Relaxed point defects in Rb2Cd2HgTe4 (I222)

Each is one defect in a periodic cell, named by the atoms that it adds and removes. Nearby atoms may have rearranged, and its site needn't be the most stable one. Unless it was free, the lattice is the bulk crystal's, which may come from another functional.

One Cd vacancy (Cd15Hg8Rb16Te32), relaxed in r2SCAN+rVV10:
71
Lattice="13.3526 0 0 -6.6763 12.7156 0 -13.3526 0 15.3182" pbc="T T T"
Cd 3.338 0.105 0
Cd 10.014 0.251 0
Cd 10.014 3.764 0
Cd -3.338 9.027 0
Cd 3.338 9.294 0
Hg 6.621 10.086 0.04
Hg 0.322 2.615 0.198
Cd 0.203 6.345 0.192
Te 4.351 4.694 0.96
Te 8.304 1.908 1.633
Te -5.333 7.853 1.656
Te -1.88 10.964 1.692
Te -1.478 4.737 1.817
Te 4.772 11.229 1.75
Te 1.604 8.14 1.853
Te 1.861 1.359 2.023
Rb 5.086 1.536 3.762
Rb 1.76 4.704 3.755
Rb -1.758 7.922 3.825
Rb 4.808 7.983 3.766
Rb -5.205 11.016 3.847
Rb 1.488 11.206 3.846
Rb -1.456 1.58 3.888
Rb -4.685 4.828 3.937
Te -4.803 1.637 5.833
Te 5.108 4.717 5.76
Te -5.17 7.996 5.872
Te 1.497 7.952 5.933
Te -1.84 11.05 5.874
Te -8.47 11.074 5.941
Te 1.771 1.646 6.014
Te -1.423 4.711 5.992
Cd -6.688 2.819 7.502
Cd -6.744 6.343 7.548
Cd -0.015 9.882 7.621
Cd -3.338 0.018 7.659
Hg -3.338 3.641 7.659
Hg 3.338 3.592 7.659
Hg -3.338 9.014 7.659
Hg -10.014 9.09 7.659
Cd -6.661 9.882 7.697
Cd -3.338 12.659 7.659
Cd 0.011 2.819 7.816
Cd 0.068 6.343 7.77
Te -8.448 1.646 9.304
Te -5.253 4.711 9.326
Te -8.173 7.952 9.385
Te -1.507 7.996 9.446
Te -4.836 11.05 9.444
Te -11.558 11.074 9.378
Te -1.873 1.637 9.485
Te 1.568 4.717 9.559
Rb -5.22 1.58 11.43
Rb -1.991 4.828 11.381
Rb -4.919 7.922 11.493
Rb -14.824 11.016 11.471
Rb -8.164 11.206 11.473
Rb 1.59 1.536 11.556
Rb -8.436 4.704 11.563
Rb -11.485 7.983 11.552
Te -8.537 1.359 13.295
Te -5.198 4.737 13.501
Te -8.28 8.14 13.465
Te -4.796 10.964 13.626
Te -11.448 11.229 13.568
Te -1.628 1.908 13.685
Te -14.696 7.853 13.663
Te -11.028 4.694 14.358
Hg -6.998 2.615 15.12
Cd -6.879 6.345 15.126
Hg -13.298 10.086 15.278
